Relaxed surfaces of PdGe6In14S28 (P-1)

Miller indices refer to the conventional cell with roughly a = 10.2 Å, b = 11.3 Å, c = 12.2 Å, alpha = 95.8°, beta = 115.0°, gamma = 112.2°. A slab's termination, or an adsorbate's site, needn't be the most stable one. Unless it was free, the lattice is the bulk crystal's, which may come from another functional.

A (011) slab (12 Ge, 28 In, 2 Pd and 56 S atoms), relaxed in r2SCAN with the first 35 atoms held:
98
Lattice="10.0388 0 0 0.5756 17.5595 0 0 0 26.8832" pbc="T T F"
S 4.621 6.57 11.372
S 3.525 14.347 11.492
S 6.734 16.888 11.579
S 5.413 2.759 11.759
S 7.347 9.027 11.78
S 0.425 11.611 11.754
S 10.171 15.277 11.769
S 2.526 0.203 11.855
S 8.258 5.269 11.861
S 1.246 7.738 11.925
S 7.131 12.824 11.864
S 1.782 4.22 11.972
S 4.257 10.105 12.018
S 8.956 1.668 12.079
Ge 6.999 1.033 13.402
Ge 2.614 6.096 13.418
Ge 1.444 13.862 13.362
Pd 5.665 8.674 13.465
Ge 8.716 11.252 13.513
Ge 4.331 16.315 13.529
Ge 9.886 3.485 13.569
S 7.073 7.243 14.913
S 2.374 15.68 14.851
S 10.084 9.61 15.006
S 9.548 13.128 14.959
S 4.199 4.524 15.067
S 3.072 12.079 15.07
S 8.804 17.145 15.076
S 1.159 2.071 15.162
S 0.866 5.736 15.177
S 3.983 8.321 15.151
S 5.917 14.589 15.172
S 4.596 0.46 15.351
S 7.805 3.001 15.439
S 6.709 10.778 15.559
Ge 2.961 2.645 7.448
Ge 8.915 7.683 7.56
Ge 4.832 12.688 7.659
S 2.153 15.58 8.227
Pd 0.612 0.092 8.464
S 4.284 0.941 8.722
S 7.417 3.369 8.74
S 0.28 5.986 8.733
S 3.189 8.556 8.748
S 9.18 13.392 8.737
S 5.792 14.671 8.68
S 6.988 7.055 8.759
S 6.15 11.032 8.844
S 3.756 4.357 8.85
S 1.044 2.305 8.992
S 8.961 17.173 9.024
S 9.671 9.396 9.142
S 2.923 11.988 9.117
In 4.099 16.219 9.767
In 6.612 1.289 9.927
In 2.52 6.429 9.911
In 1.342 13.826 9.887
In 5.42 8.709 10.004
In 9.476 3.974 10.072
In 8.397 11.41 10.09
In 7.868 14.917 10.325
In 6.125 4.842 10.375
In 1.982 9.841 10.625
In 3.172 2.469 10.748
In 8.997 7.434 10.816
In 4.877 12.282 10.937
In 0.77 17.471 11.022
In 6.442 5.049 15.99
In 2.331 9.937 16.111
In 8.159 14.908 16.14
In 9.366 7.504 16.313
In 1.073 17.488 16.52
In 5.211 12.515 16.57
In 3.381 2.304 16.707
In 1.845 13.461 16.826
In 2.92 5.859 16.864
In 5.91 8.627 16.933
In 7.109 1.04 17.044
In 4.709 16.08 17.04
In 9.946 3.384 17.097
In 8.792 10.937 17.054
S 10.268 15.225 17.697
S 8.419 5.303 17.809
S 1.677 7.948 17.754
S 2.53 0.182 18.035
S 5.174 6.31 18.083
S 7.576 13.011 18.07
S 5.544 2.687 18.197
S 2.095 3.934 18.236
S 8.147 8.774 18.181
S 4.347 10.286 18.167
S 1.021 11.394 18.157
S 3.9 13.964 18.185
S 9.251 1.298 18.313
S 6.977 16.406 18.266
Ge 6.488 4.638 19.254
Ge 2.402 9.68 19.35
Ge 8.446 14.804 19.375
